Relaxed surfaces of NaZr2N3 (C2/m)

Miller indices refer to the conventional cell with roughly a = 5.7 Å, b = 9.8 Å, c = 5.7 Å, beta = 109.5°. A slab's termination, or an adsorbate's site, needn't be the most stable one. Unless it was free, the lattice is the bulk crystal's, which may come from another functional.

A (10-1) slab (30 N, 10 Na and 20 Zr atoms), relaxed in r2SCAN:
60
Lattice="6.5394 0 0 0 9.8036 0 0 0 24.5625" pbc="T T F"
Na 6.509 1.615 7.351
Na 6.509 8.189 7.351
N 1.696 3.427 7.554
N 1.696 6.376 7.554
N 4.623 0 7.702
Zr 3.192 1.641 7.725
Zr 3.192 8.162 7.725
N 1.792 0 7.788
N 4.78 3.341 7.778
Zr 0.187 4.902 7.78
Zr 3.285 4.902 7.823
N 4.78 6.462 7.778
Zr 4.893 0 9.788
N 3.356 1.563 9.772
N 3.356 8.241 9.772
Zr 1.523 0 9.915
Zr 4.953 3.224 9.93
N 6.431 4.902 9.878
Zr 4.953 6.58 9.93
Na 1.657 3.245 10.011
N 3.46 4.902 9.998
Na 1.657 6.559 10.011
N 6.455 1.515 10.085
N 6.455 8.289 10.085
N 1.468 0 12.139
N 4.996 3.393 12.116
N 4.996 6.411 12.116
Zr 0.018 1.593 12.281
Na 3.288 1.592 12.281
Zr 0.018 4.902 12.281
Zr 3.288 4.902 12.281
Zr 0.018 8.211 12.281
Na 3.288 8.212 12.281
N 5.108 0 12.424
N 1.58 3.393 12.446
N 1.58 6.411 12.446
N 0.121 1.515 14.477
N 0.121 8.289 14.477
Zr 5.052 0 14.648
Zr 1.623 3.224 14.632
Na 4.919 3.245 14.552
N 3.115 4.902 14.565
Zr 1.623 6.58 14.632
Na 4.919 6.559 14.552
N 0.145 4.902 14.685
Zr 1.683 0 14.774
N 3.22 1.563 14.791
N 3.22 8.241 14.791
Zr 3.291 4.902 16.74
N 4.784 0 16.775
Zr 3.383 1.641 16.838
N 1.795 3.341 16.785
Zr 6.389 4.902 16.782
N 1.795 6.462 16.785
Zr 3.383 8.162 16.838
N 1.952 0 16.861
N 4.879 3.427 17.009
N 4.879 6.376 17.009
Na 0.066 1.615 17.211
Na 0.066 8.189 17.211

A (131) slab (30 N, 10 Na and 20 Zr atoms), relaxed in r2SCAN:
60
Lattice="7.3059 0 0 2.923 8.8084 0 0 0 24.5236" pbc="T T F"
Na 1.843 1.837 7.385
Na 7.716 4.746 7.4
N 5.362 5.565 7.549
N 4.052 8.231 7.547
Zr 6.185 0.382 7.742
N 4.123 0.92 7.712
Zr 4.81 3.494 7.704
N 6.777 2.46 7.799
N 2.819 4.142 7.763
Zr 3.263 6.271 7.793
N 8.493 7.063 7.78
Zr 6.066 7.669 7.768
N 6.085 0.466 9.799
N 4.727 3.195 9.765
Zr 3.978 1.104 9.907
Zr 6.97 2.585 9.863
Zr 2.564 4.001 9.896
Zr 8.349 6.889 9.933
N 6.332 7.78 9.867
Na 5.471 5.493 10.002
N 3.107 6.175 9.951
Na 3.973 8.469 9.983
N 1.844 1.98 10.081
N 7.751 4.69 10.083
N 8.396 6.824 12.1
Na 6.199 0.37 12.247
N 3.832 1 12.202
N 2.47 4.141 12.156
Zr 7.695 4.744 12.247
Zr 1.826 1.832 12.262
N 7.126 2.664 12.321
Na 4.76 3.294 12.277
Zr 3.288 6.236 12.262
Zr 6.186 7.728 12.277
N 5.485 5.648 12.423
N 4.105 8.331 12.368
N 1.808 1.683 14.443
N 6.13 7.782 14.441
Na 2.603 4.003 14.541
Na 8.41 6.979 14.521
Zr 6.98 2.56 14.616
Zr 5.532 5.583 14.591
N 3.468 6.297 14.573
Zr 4.012 8.471 14.628
Zr 3.988 1.079 14.66
N 4.873 3.198 14.725
N 7.55 4.692 14.657
N 6.231 0.469 14.758
N 4.181 1.204 16.724
N 5.388 5.409 16.744
Zr 3.313 6.201 16.731
Zr 6.149 0.17 16.82
N 6.835 2.743 16.811
Zr 4.773 3.282 16.782
Zr 7.815 4.803 16.755
N 3.756 8.33 16.761
N 2.524 4.241 16.977
N 8.519 6.908 16.974
Na 1.809 1.827 17.139
Na 6.165 7.726 17.124
